Relaxed structures from a DFT study of C on Al's site in AlN (P63mc)

They can include metastable forms and reference structures, such as a clean host or a free molecule. Learned potentials proposed many of the starting structures, and made any amorphous part.

A periodic cell (Al149CN150, charge +1), relaxed in HSE06:
300
Lattice="15.5237 0 0 -7.7618 13.4439 0 0 0 14.9044" pbc="T T T"
Al 9.309 1.73 0.013
Al 12.423 1.73 0.013
Al 0.006 1.797 0.001
Al 6.203 1.797 0.001
Al 10.866 4.468 0.005
Al -3.105 7.171 0
Al 3.104 7.163 0.001
Al 9.314 7.171 0
Al -4.658 9.859 0
Al -1.541 9.866 0.005
Al 1.609 9.886 0.013
Al 4.599 9.886 0.013
Al 7.749 9.866 0.005
C 3.104 12.548 0.023
Al 0.052 12.584 0.013
Al 6.157 12.584 0.013
N 3.104 12.548 1.58
N 0 1.793 1.896
N 3.104 1.792 1.896
N 6.208 1.793 1.896
N 9.311 1.785 1.891
N 12.421 1.785 1.891
N -1.556 4.478 1.893
N 1.551 4.482 1.896
N 4.658 4.482 1.896
N 7.765 4.478 1.893
N 10.866 4.478 1.897
N -3.106 7.171 1.897
N 0.001 7.175 1.893
N 3.104 7.17 1.896
N 6.208 7.175 1.893
N 9.314 7.171 1.897
N -4.658 9.859 1.897
N -1.55 9.861 1.897
N 1.56 9.861 1.891
N 4.648 9.861 1.891
N 7.758 9.861 1.897
N -6.215 12.547 1.893
N -3.101 12.547 1.893
N 0.005 12.554 1.891
N 6.203 12.554 1.891
Al 10.866 0.892 2.415
Al 1.556 11.654 2.415
Al 4.652 11.654 2.415
Al 1.553 0.896 2.485
Al 4.655 0.896 2.485
Al 7.753 0.902 2.489
Al 13.979 0.902 2.489
Al 0 3.587 2.485
Al 3.104 3.585 2.484
Al 6.209 3.587 2.485
Al 9.314 3.586 2.482
Al 12.418 3.586 2.482
Al -1.553 6.274 2.48
Al 1.551 6.273 2.485
Al 4.658 6.273 2.485
Al 7.761 6.274 2.48
Al 10.866 6.274 2.485
Al -3.105 8.963 2.485
Al -0.001 8.963 2.482
Al 3.104 8.953 2.489
Al 6.21 8.963 2.482
Al 9.314 8.963 2.485
Al -4.658 11.652 2.48
Al -1.553 11.651 2.482
Al 7.761 11.651 2.482
N 10.866 0.869 4.319
N 1.575 11.665 4.319
N 4.633 11.665 4.319
N 1.551 0.896 4.382
N 4.658 0.896 4.382
N 7.76 0.897 4.376
N 13.972 0.897 4.376
N -0.002 3.585 4.382
N 3.104 3.585 4.382
N 6.21 3.585 4.382
N 9.316 3.58 4.377
N 12.416 3.58 4.377
N -1.552 6.274 4.379
N 1.552 6.276 4.382
N 4.657 6.276 4.382
N 7.76 6.274 4.379
N 10.866 6.272 4.382
N -3.104 8.964 4.382
N 0.003 8.968 4.377
N 3.104 8.961 4.376
N 6.205 8.968 4.377
N 9.312 8.964 4.382
N -4.658 11.653 4.379
N -1.547 11.653 4.377
N 7.755 11.653 4.377
Al 9.318 1.786 4.949
Al 12.414 1.786 4.949
Al 1.556 9.867 4.949
Al 4.652 9.867 4.949
Al 0.008 12.548 4.949
Al 6.201 12.548 4.949
Al 0.001 1.794 4.971
Al 3.104 1.793 4.969
Al 6.208 1.794 4.971
Al -1.554 4.48 4.969
Al 1.552 4.482 4.969
Al 4.657 4.482 4.969
Al 7.763 4.48 4.969
Al 10.866 4.48 4.968
Al -3.105 7.17 4.969
Al 0 7.172 4.969
Al 3.104 7.169 4.971
Al 6.209 7.172 4.969
Al 9.313 7.17 4.969
Al -4.658 9.86 4.969
Al -1.552 9.86 4.968
Al 7.76 9.86 4.968
Al -6.212 12.548 4.969
Al -3.104 12.548 4.969
Al 3.104 12.548 4.966
N -0.005 1.791 6.87
N 3.104 1.792 6.868
N 6.213 1.791 6.87
N 9.319 1.788 6.85
N 12.413 1.788 6.85
N -1.555 4.48 6.868
N 1.551 4.482 6.868
N 4.658 4.482 6.868
N 7.764 4.48 6.868
N 10.866 4.479 6.868
N -3.105 7.17 6.867
N -0.001 7.173 6.868
N 3.104 7.175 6.87
N 6.209 7.173 6.868
N 9.313 7.17 6.867
N -4.658 9.86 6.867
N -1.55 9.861 6.868
N 1.553 9.866 6.85
N 4.655 9.866 6.85
N 7.759 9.861 6.868
N -6.213 12.547 6.868
N -3.103 12.547 6.868
N 0.006 12.546 6.85
N 3.104 12.548 6.857
N 6.202 12.546 6.85
Al 7.767 0.893 7.449
Al 10.866 0.899 7.447
Al 13.965 0.893 7.449
Al 3.104 8.97 7.449
Al 1.549 11.65 7.447
Al 4.659 11.65 7.447
Al 1.551 0.896 7.453
Al 4.657 0.896 7.453
Al -0.002 3.586 7.453
Al 3.104 3.585 7.452
Al 6.21 3.586 7.453
Al 9.315 3.581 7.451
Al 12.418 3.581 7.451
Al -1.553 6.274 7.454
Al 1.551 6.275 7.453
Al 4.657 6.275 7.453
Al 7.761 6.274 7.454
Al 10.866 6.273 7.452
Al -3.105 8.963 7.452
Al 0.003 8.966 7.451
Al 6.205 8.966 7.451
Al 9.313 8.963 7.452
Al -4.658 11.652 7.454
Al -1.548 11.653 7.451
Al 7.757 11.653 7.451
N 10.866 0.898 9.342
N 1.551 11.651 9.342
N 4.658 11.651 9.342
N 1.55 0.895 9.353
N 4.658 0.895 9.353
N 7.769 0.892 9.358
N 13.963 0.892 9.358
N -0.002 3.585 9.353
N 3.104 3.585 9.351
N 6.211 3.585 9.353
N 9.314 3.576 9.356
N 12.418 3.576 9.356
N -1.552 6.274 9.355
N 1.551 6.276 9.353
N 4.657 6.276 9.353
N 7.76 6.274 9.355
N 10.866 6.272 9.352
N -3.103 8.964 9.352
N 0.007 8.968 9.356
N 3.104 8.972 9.358
N 6.201 8.968 9.356
N 9.312 8.964 9.352
N -4.658 11.653 9.355
N -1.545 11.656 9.356
N 7.753 11.656 9.356
Al -0.002 1.792 9.933
Al 3.104 1.793 9.935
Al 6.211 1.792 9.933
Al 9.321 1.787 9.947
Al 12.411 1.787 9.947
Al -1.555 4.48 9.939
Al 1.552 4.482 9.935
Al 4.657 4.482 9.935
Al 7.763 4.48 9.939
Al 10.866 4.48 9.937
Al -3.106 7.171 9.937
Al 0 7.173 9.939
Al 3.104 7.172 9.933
Al 6.208 7.173 9.939
Al 9.314 7.171 9.937
Al -4.658 9.859 9.937
Al -1.551 9.86 9.937
Al 1.553 9.868 9.947
Al 4.655 9.868 9.947
Al 7.76 9.86 9.937
Al -6.212 12.547 9.939
Al -3.103 12.547 9.939
Al 0.008 12.545 9.947
Al 3.104 12.548 9.901
Al 6.2 12.545 9.947
N -0.006 1.79 11.833
N 3.104 1.791 11.835
N 6.214 1.79 11.833
N -1.561 4.476 11.842
N 1.55 4.483 11.835
N 4.658 4.483 11.835
N 7.769 4.476 11.842
N 10.866 4.477 11.837
N -3.106 7.171 11.836
N 0.001 7.18 11.842
N 3.104 7.177 11.833
N 6.208 7.18 11.842
N 9.314 7.171 11.836
N -4.658 9.859 11.836
N -1.549 9.862 11.837
N 7.757 9.862 11.837
N -6.219 12.544 11.842
N -3.096 12.544 11.842
N 3.104 12.548 11.783
N 9.335 1.772 11.864
N 12.397 1.772 11.865
N 1.56 9.888 11.865
N 4.649 9.888 11.865
N 0.028 12.54 11.864
N 6.18 12.54 11.865
Al 10.866 0.835 12.434
Al 1.551 0.896 12.419
Al 4.657 0.896 12.419
Al 7.76 0.898 12.422
Al 13.973 0.898 12.422
Al -0.001 3.585 12.419
Al 3.104 3.585 12.419
Al 6.21 3.585 12.419
Al 9.322 3.575 12.423
Al 12.411 3.575 12.423
Al -1.554 6.275 12.42
Al 1.552 6.275 12.419
Al 4.656 6.275 12.419
Al 7.762 6.275 12.42
Al 10.866 6.272 12.419
Al -3.104 8.964 12.419
Al 0.005 8.975 12.423
Al 3.104 8.961 12.422
Al 6.204 8.975 12.423
Al 9.312 8.964 12.419
Al -4.658 11.651 12.42
Al -1.54 11.65 12.423
Al 1.605 11.683 12.434
Al 4.603 11.683 12.434
Al 7.748 11.65 12.423
N 1.549 0.895 14.316
N 4.659 0.895 14.316
N 7.757 0.899 14.315
N 13.975 0.899 14.315
N 9.337 3.529 14.324
N 12.396 3.529 14.324
N -0.004 3.584 14.316
N 3.104 3.585 14.318
N 6.212 3.584 14.316
N -1.551 6.273 14.319
N 1.552 6.278 14.316
N 4.657 6.278 14.316
N 7.76 6.273 14.319
N 10.866 6.263 14.319
N -3.096 8.969 14.319
N 0.037 9.011 14.324
N 3.104 8.958 14.315
N 6.171 9.011 14.324
N 9.304 8.969 14.319
N -4.658 11.654 14.319
N -1.492 11.66 14.324
N 7.701 11.66 14.324
N 10.866 0.583 14.414
N 1.823 11.809 14.414
N 4.385 11.809 14.414
Al 3.104 1.791 14.903
Al -1.561 4.468 14.901
Al 1.55 4.483 14.903
Al 4.658 4.483 14.903
Al 7.769 4.468 14.901
Al 0.007 7.184 14.901
Al 6.201 7.184 14.901
Al -6.226 12.548 14.901
Al -3.089 12.548 14.901

A periodic cell (Al149CN150, net moment 1 μB), relaxed in HSE06:
300
Lattice="15.5237 0 0 -7.7618 13.4439 0 0 0 14.9044" pbc="T T T"
Al 9.308 1.789 0.003
Al 4.573 4.546 0.022
Al 7.743 4.495 0.009
Al 6.222 7.229 0.035
Al 9.304 7.176 0.003
Al 1.566 9.754 0.022
Al 4.714 9.842 0.035
Al -4.647 9.864 0
Al 7.793 9.877 0.008
Al 3.107 12.525 0.009
Al 6.209 12.537 0.003
Al -6.2 12.554 0
Al -3.096 12.553 -0.001
C 3.623 7.47 0.216
N 3.239 7.248 1.62
N 0.001 1.789 1.898
N 3.11 1.797 1.895
N 6.211 1.803 1.895
N 9.314 1.793 1.9
N 12.417 1.79 1.898
N -1.555 4.481 1.886
N 1.559 4.471 1.873
N 4.652 4.504 1.902
N 7.762 4.489 1.904
N 10.863 4.482 1.898
N -3.108 7.174 1.898
N -0.007 7.182 1.873
N 6.248 7.191 1.916
N 9.322 7.177 1.901
N 1.569 9.844 1.902
N -4.648 9.865 1.899
N -1.547 9.863 1.895
N 4.694 9.883 1.916
N 7.782 9.871 1.906
N 0.009 12.544 1.895
N 3.111 12.545 1.904
N -6.2 12.553 1.899
N -3.096 12.553 1.898
N 6.219 12.552 1.901
Al 1.583 6.292 2.299
Al 1.557 0.902 2.483
Al 4.66 0.901 2.483
Al 7.762 0.897 2.481
Al 10.866 0.897 2.486
Al 13.974 0.901 2.485
Al 0.002 3.59 2.465
Al 3.1 3.589 2.474
Al 6.209 3.593 2.481
Al 9.314 3.585 2.486
Al 12.419 3.586 2.477
Al -1.547 6.274 2.465
Al 4.704 6.291 2.46
Al 7.784 6.277 2.498
Al 10.872 6.275 2.485
Al -3.098 8.965 2.483
Al 0 8.958 2.474
Al 3.142 8.996 2.46
Al 6.239 8.98 2.507
Al 9.329 8.968 2.491
Al 1.558 11.648 2.481
Al -4.649 11.657 2.485
Al -1.547 11.652 2.483
Al 4.671 11.67 2.498
Al 7.774 11.662 2.491
N 1.598 6.301 4.262
N 4.658 6.291 4.349
N 3.12 8.956 4.349
N 1.558 0.901 4.381
N 4.661 0.901 4.382
N 7.762 0.897 4.381
N 10.867 0.896 4.385
N 13.974 0.9 4.384
N 0.006 3.594 4.365
N 3.113 3.589 4.369
N 6.211 3.592 4.379
N 9.314 3.586 4.385
N 12.419 3.586 4.376
N -1.543 6.276 4.365
N 7.768 6.277 4.392
N 10.87 6.275 4.384
N -3.098 8.966 4.381
N 0.007 8.969 4.369
N 6.223 8.971 4.395
N 9.322 8.966 4.389
N -4.651 11.656 4.384
N -1.547 11.654 4.382
N 1.559 11.65 4.379
N 4.662 11.656 4.392
N 7.768 11.657 4.389
Al 1.563 4.506 4.915
Al 0.026 7.167 4.915
Al 0.005 1.802 4.96
Al 3.108 1.8 4.965
Al 6.211 1.798 4.97
Al 9.314 1.793 4.971
Al 12.42 1.795 4.968
Al -1.549 4.484 4.953
Al 4.658 4.49 4.954
Al 7.764 4.483 4.975
Al 10.869 4.482 4.968
Al -3.095 7.171 4.96
Al 3.11 7.174 4.957
Al 6.216 7.177 4.969
Al 9.322 7.173 4.976
Al -4.648 9.863 4.97
Al -1.545 9.86 4.965
Al 1.56 9.856 4.954
Al 4.666 9.862 4.969
Al 7.774 9.866 4.981
Al 0.005 12.548 4.97
Al 3.106 12.549 4.975
Al -6.202 12.554 4.97
Al -3.098 12.552 4.969
Al 6.215 12.554 4.976
N 1.555 4.493 6.827
N 0.011 7.167 6.827
N 3.105 7.171 6.85
N 0.001 1.795 6.858
N 3.107 1.799 6.864
N 6.211 1.798 6.87
N 9.313 1.792 6.87
N 12.417 1.792 6.866
N -1.554 4.481 6.851
N 4.659 4.491 6.853
N 7.759 4.484 6.874
N 10.865 4.481 6.866
N -3.103 7.171 6.858
N 6.207 7.172 6.866
N 9.313 7.172 6.873
N -4.653 9.861 6.868
N -1.546 9.859 6.864
N 1.561 9.856 6.853
N 4.657 9.856 6.866
N 7.763 9.86 6.877
N 0.005 12.547 6.87
N 3.105 12.545 6.874
N 6.21 12.547 6.873
N -6.206 12.551 6.868
N -3.1 12.551 6.868
Al 1.554 0.902 7.449
Al 0.003 3.591 7.432
Al 3.103 3.596 7.44
Al 12.42 3.586 7.449
Al -1.546 6.275 7.432
Al 1.551 6.273 7.439
Al -3.1 8.962 7.449
Al 0.008 8.957 7.44
Al 4.658 0.901 7.454
Al 7.761 0.896 7.459
Al 10.866 0.895 7.456
Al 13.972 0.899 7.452
Al 6.204 3.591 7.459
Al 9.313 3.586 7.456
Al 4.655 6.276 7.454
Al 7.759 6.277 7.46
Al 10.869 6.274 7.452
Al 3.105 8.96 7.454
Al 6.209 8.963 7.462
Al 9.319 8.965 7.457
Al 1.554 11.644 7.459
Al 4.657 11.648 7.46
Al -4.653 11.654 7.454
Al -1.548 11.651 7.454
Al 7.765 11.655 7.457
N 1.553 0.899 9.346
N 13.967 0.892 9.349
N -0.005 3.583 9.33
N 3.106 3.593 9.343
N 12.413 3.582 9.347
N -1.557 6.272 9.33
N 1.542 6.268 9.328
N 10.86 6.273 9.349
N -3.103 8.962 9.346
N 0.007 8.96 9.343
N 4.657 0.9 9.353
N 7.757 0.894 9.36
N 10.862 0.89 9.355
N 6.197 3.593 9.363
N 9.306 3.585 9.355
N 4.648 6.278 9.351
N 7.75 6.278 9.362
N 3.103 8.954 9.351
N 6.204 8.96 9.365
N 9.315 8.964 9.354
N 1.552 11.637 9.363
N 4.654 11.639 9.362
N -4.655 11.653 9.351
N -1.55 11.651 9.353
N 7.762 11.652 9.354
Al -0.004 1.794 9.93
Al 3.102 1.8 9.934
Al 6.206 1.798 9.945
Al 9.311 1.792 9.942
Al 12.416 1.79 9.937
Al -1.555 4.481 9.927
Al 1.543 4.479 9.931
Al 7.755 4.484 9.944
Al 10.862 4.481 9.937
Al -3.106 7.167 9.93
Al -0.007 7.164 9.931
Al 3.084 7.159 9.935
Al 9.309 7.171 9.939
Al -4.654 9.86 9.936
Al -1.548 9.854 9.933
Al 7.762 9.86 9.938
Al -3.102 12.55 9.938
Al 0.002 12.543 9.945
Al 3.103 12.541 9.944
Al 6.207 12.544 9.939
Al -6.208 12.551 9.936
Al 4.646 4.496 9.956
Al 6.193 7.168 9.956
Al 1.558 9.843 9.956
Al 4.646 9.847 9.956
N -0.01 1.781 11.825
N 3.104 1.798 11.832
N 6.206 1.807 11.848
N 9.31 1.79 11.84
N 12.411 1.785 11.835
N -1.564 4.475 11.825
N 1.537 4.461 11.811
N 7.75 4.486 11.844
N 10.855 4.479 11.835
N 3.06 7.145 11.82
N -3.12 7.168 11.825
N -0.025 7.168 11.811
N 9.297 7.171 11.838
N -4.656 9.861 11.833
N -1.549 9.857 11.832
N 7.762 9.86 11.835
N -6.207 12.549 11.833
N 0.01 12.538 11.848
N 3.102 12.536 11.844
N 6.201 12.534 11.838
N -3.1 12.551 11.836
N 4.64 4.52 11.876
N 6.174 7.166 11.869
N 1.577 9.826 11.876
N 4.636 9.831 11.869
Al 1.548 0.9 12.416
Al 4.653 0.901 12.422
Al 7.758 0.895 12.426
Al 10.861 0.888 12.424
Al 13.964 0.888 12.419
Al -0.012 3.578 12.42
Al 3.083 3.593 12.423
Al 6.191 3.605 12.435
Al 9.303 3.585 12.424
Al 12.41 3.58 12.418
Al -1.565 6.268 12.42
Al 7.744 6.277 12.427
Al 10.855 6.273 12.419
Al -0.005 8.941 12.423
Al -3.104 8.958 12.416
Al 6.216 8.967 12.431
Al 9.317 8.965 12.421
Al -1.551 11.646 12.422
Al 1.56 11.626 12.435
Al 4.651 11.635 12.427
Al -4.654 11.654 12.42
Al 7.765 11.653 12.421
Al 1.509 6.25 12.475
Al 4.586 6.32 12.463
Al 3.108 8.879 12.463
N 1.552 0.896 14.315
N 4.655 0.904 14.319
N 7.754 0.892 14.325
N 10.854 0.876 14.323
N 13.955 0.874 14.317
N -0.041 3.533 14.311
N 3.087 3.59 14.316
N 6.157 3.648 14.335
N 9.29 3.585 14.323
N 12.396 3.572 14.316
N 1.375 6.172 14.278
N -1.619 6.266 14.311
N 7.731 6.287 14.327
N 10.838 6.272 14.317
N -0.006 8.945 14.316
N -3.106 8.964 14.315
N 6.252 8.988 14.323
N 9.325 8.967 14.32
N -1.547 11.647 14.319
N 1.58 11.576 14.335
N 4.653 11.619 14.327
N -4.65 11.656 14.319
N 7.77 11.659 14.32
N 4.504 6.487 14.444
N 3.212 8.724 14.444
Al -0.014 1.771 14.903
Al 3.099 1.801 14.901
Al 6.195 1.816 14.902
Al 12.41 1.783 14.903
Al -1.565 4.475 14.887
Al 1.506 4.483 14.867
Al 10.853 4.479 14.903
Al -0.022 7.131 14.867
Al -3.131 7.169 14.903
Al -1.548 9.851 14.901
Al 0.013 12.525 14.902

A periodic cell (Al149CN150, charge -1), relaxed in HSE06:
300
Lattice="15.5237 0 0 -7.7618 13.4439 0 0 0 14.9044" pbc="T T T"
Al -0.019 1.763 -0.001
Al 9.306 1.789 0.003
Al 12.407 1.776 0
Al 7.725 4.516 0.008
Al 10.846 4.481 0
Al 4.566 4.562 0.012
Al -3.141 7.169 -0.001
Al 9.274 7.178 0.004
Al 1.576 9.741 0.012
Al -4.648 9.864 0.002
Al 7.795 9.879 0.002
Al 3.116 12.5 0.008
Al 6.195 12.51 0.004
Al -6.201 12.555 0.002
Al -3.096 12.553 0
Al 6.096 7.283 0.068
Al 4.698 9.705 0.068
C 3.907 7.634 0.288
N 3.254 7.257 1.649
N 0.002 1.79 1.9
N 3.11 1.796 1.897
N 6.21 1.803 1.898
N 9.314 1.793 1.901
N 12.417 1.79 1.9
N -1.555 4.48 1.887
N 1.56 4.471 1.87
N 4.652 4.508 1.904
N 7.763 4.487 1.908
N 10.863 4.482 1.9
N -3.107 7.174 1.9
N -0.006 7.183 1.87
N 9.326 7.177 1.906
N 1.572 9.843 1.904
N -4.647 9.866 1.902
N -1.547 9.863 1.897
N 7.783 9.872 1.907
N 0.008 12.545 1.897
N 3.109 12.548 1.908
N -6.199 12.554 1.902
N -3.096 12.553 1.9
N 6.221 12.556 1.906
N 6.262 7.187 1.954
N 4.697 9.897 1.955
Al 1.613 6.309 2.258
Al 1.557 0.903 2.482
Al 4.66 0.903 2.483
Al 7.761 0.897 2.48
Al 10.865 0.895 2.484
Al 13.975 0.901 2.484
Al 0.006 3.595 2.462
Al 3.103 3.594 2.469
Al 6.205 3.598 2.478
Al 9.312 3.585 2.484
Al 12.42 3.586 2.476
Al -1.542 6.275 2.462
Al 4.7 6.303 2.47
Al 7.786 6.276 2.498
Al 10.872 6.276 2.484
Al -3.097 8.964 2.482
Al 0.006 8.958 2.469
Al 3.15 8.987 2.47
Al 6.235 8.978 2.515
Al 9.327 8.968 2.489
Al 1.561 11.643 2.478
Al -4.648 11.657 2.485
Al -1.546 11.652 2.483
Al 4.671 11.673 2.498
Al 7.772 11.661 2.489
N 1.6 6.302 4.254
N 1.558 0.902 4.381
N 4.662 0.901 4.383
N 7.763 0.898 4.382
N 10.866 0.899 4.386
N 13.975 0.903 4.385
N 0.006 3.595 4.364
N 3.114 3.588 4.368
N 6.212 3.591 4.379
N 9.316 3.585 4.386
N 12.42 3.586 4.378
N -1.541 6.276 4.364
N 4.661 6.287 4.365
N 7.776 6.273 4.398
N 10.874 6.274 4.385
N -3.097 8.966 4.381
N 0.006 8.97 4.368
N 3.118 8.961 4.365
N 6.228 8.974 4.407
N 9.324 8.967 4.39
N -4.65 11.656 4.385
N -1.547 11.654 4.383
N 1.558 11.652 4.379
N 4.663 11.666 4.398
N 7.769 11.659 4.39
Al 1.564 4.512 4.907
Al 0.032 7.166 4.907
Al 0.006 1.804 4.959
Al 3.108 1.802 4.963
Al 6.212 1.799 4.968
Al 9.315 1.794 4.971
Al 12.42 1.796 4.968
Al -1.547 4.485 4.951
Al 4.659 4.49 4.953
Al 7.765 4.482 4.974
Al 10.869 4.482 4.968
Al -3.092 7.17 4.959
Al 3.11 7.174 4.951
Al 6.22 7.176 4.964
Al 9.324 7.172 4.975
Al -4.647 9.863 4.969
Al -1.543 9.859 4.963
Al 1.56 9.857 4.954
Al 4.666 9.867 4.964
Al 7.776 9.868 4.981
Al 0.006 12.548 4.968
Al -6.202 12.555 4.969
Al -3.098 12.552 4.969
Al 3.106 12.551 4.974
Al 6.216 12.556 4.975
N 1.554 4.493 6.822
N 0.01 7.167 6.822
N 3.104 7.17 6.847
N 0.001 1.796 6.859
N 3.107 1.799 6.862
N 6.212 1.797 6.869
N 9.313 1.793 6.872
N 12.417 1.792 6.868
N -1.554 4.481 6.851
N 4.659 4.487 6.853
N 7.76 4.481 6.873
N 10.865 4.481 6.868
N -3.102 7.171 6.859
N 6.21 7.171 6.864
N 9.317 7.172 6.872
N -4.651 9.862 6.867
N -1.547 9.859 6.862
N 1.558 9.859 6.853
N 4.658 9.86 6.864
N 7.768 9.863 6.877
N 0.005 12.548 6.869
N 3.103 12.548 6.873
N -6.205 12.552 6.867
N -3.1 12.551 6.868
N 6.211 12.55 6.872
Al 1.554 0.903 7.449
Al 0.005 3.593 7.431
Al 3.102 3.597 7.437
Al -1.544 6.275 7.431
Al 1.551 6.274 7.435
Al 4.655 6.277 7.447
Al -3.099 8.962 7.449
Al 0.008 8.956 7.437
Al 3.106 8.961 7.446
Al 4.658 0.902 7.454
Al 7.761 0.897 7.459
Al 10.866 0.895 7.459
Al 13.972 0.899 7.454
Al 6.204 3.591 7.459
Al 9.312 3.586 7.459
Al 12.42 3.586 7.45
Al 7.76 6.276 7.457
Al 10.869 6.274 7.454
Al 6.209 8.963 7.454
Al 9.32 8.964 7.456
Al 1.554 11.645 7.459
Al 4.658 11.649 7.457
Al -4.653 11.655 7.453
Al -1.548 11.651 7.454
Al 7.765 11.657 7.456
N 1.552 0.899 9.346
N -0.006 3.582 9.33
N 3.103 3.592 9.338
N 12.412 3.582 9.349
N -1.558 6.271 9.33
N 1.539 6.267 9.323
N 4.647 6.276 9.34
N -3.103 8.962 9.346
N 0.004 8.959 9.338
N 3.101 8.954 9.34
N 4.657 0.9 9.352
N 7.758 0.895 9.36
N 10.861 0.89 9.358
N 13.966 0.891 9.351
N 6.199 3.592 9.361
N 9.305 3.585 9.358
N 7.751 6.277 9.355
N 10.859 6.273 9.351
N 6.206 8.961 9.353
N 9.318 8.962 9.35
N 1.552 11.64 9.361
N 4.654 11.641 9.355
N -4.655 11.653 9.35
N -1.55 11.651 9.352
N 7.762 11.656 9.35
Al -0.005 1.793 9.933
Al 3.102 1.801 9.934
Al 6.206 1.799 9.947
Al 9.311 1.791 9.947
Al 12.415 1.789 9.941
Al -1.555 4.481 9.93
Al 1.543 4.481 9.932
Al 10.861 4.481 9.941
Al -3.108 7.167 9.933
Al -0.006 7.164 9.932
Al 3.085 7.159 9.931
Al 6.192 7.168 9.95
Al 9.304 7.17 9.945
Al 4.646 9.846 9.95
Al -4.655 9.859 9.937
Al -1.548 9.853 9.934
Al 7.763 9.86 9.93
Al -3.103 12.55 9.939
Al 0.003 12.542 9.947
Al 6.203 12.54 9.945
Al -6.209 12.551 9.937
Al 4.645 4.496 9.953
Al 7.753 4.488 9.951
Al 1.558 9.842 9.953
Al 3.105 12.538 9.951
N -0.013 1.779 11.827
N 3.103 1.795 11.83
N 6.206 1.805 11.847
N 9.309 1.791 11.844
N 12.409 1.783 11.838
N -1.567 4.474 11.826
N 1.536 4.46 11.81
N 7.746 4.491 11.849
N 10.852 4.479 11.838
N 3.058 7.144 11.806
N -3.124 7.167 11.827
N -0.028 7.168 11.81
N 6.17 7.169 11.847
N 9.29 7.17 11.842
N 4.635 9.826 11.847
N -4.655 9.861 11.833
N -1.552 9.857 11.83
N 7.771 9.865 11.817
N -6.207 12.549 11.833
N 0.008 12.539 11.847
N 3.105 12.53 11.849
N 6.197 12.528 11.842
N -3.101 12.551 11.836
N 4.639 4.511 11.862
N 1.568 9.829 11.862
Al 1.547 0.899 12.419
Al 4.652 0.902 12.424
Al 7.757 0.894 12.429
Al 10.86 0.881 12.43
Al 13.961 0.88 12.425
Al -0.012 3.578 12.423
Al 3.084 3.593 12.424
Al 6.187 3.607 12.439
Al 9.297 3.588 12.43
Al 12.407 3.579 12.422
Al -1.566 6.268 12.423
Al 10.847 6.274 12.425
Al -0.004 8.942 12.424
Al -3.105 8.958 12.419
Al 6.22 8.97 12.416
Al 9.313 8.966 12.423
Al -1.551 11.645 12.424
Al 1.559 11.622 12.439
Al -4.655 11.653 12.421
Al 7.763 11.65 12.423
Al 1.516 6.254 12.482
Al 4.584 6.316 12.468
Al 7.723 6.289 12.453
Al 3.103 8.879 12.468
Al 4.65 11.611 12.453
N 1.551 0.894 14.317
N 4.654 0.901 14.32
N 7.751 0.891 14.327
N 10.853 0.868 14.328
N 13.95 0.861 14.321
N -0.047 3.523 14.312
N 3.082 3.579 14.315
N 6.153 3.639 14.336
N 9.282 3.589 14.328
N 12.391 3.57 14.319
N 1.35 6.158 14.278
N -1.63 6.265 14.312
N 7.693 6.31 14.347
N 10.825 6.274 14.321
N -0.018 8.947 14.315
N -3.108 8.964 14.317
N 6.294 9.012 14.28
N 9.333 8.971 14.32
N -1.55 11.648 14.32
N 1.57 11.577 14.336
N 4.653 11.575 14.347
N -4.649 11.657 14.32
N 7.777 11.665 14.32
N 4.496 6.418 14.39
N 3.148 8.753 14.39
Al 3.098 1.801 14.902
Al 6.195 1.819 14.903
Al -1.567 4.474 14.887
Al 1.506 4.477 14.865
Al -0.028 7.133 14.865
Al -1.549 9.851 14.902
Al 0.015 12.523 14.903
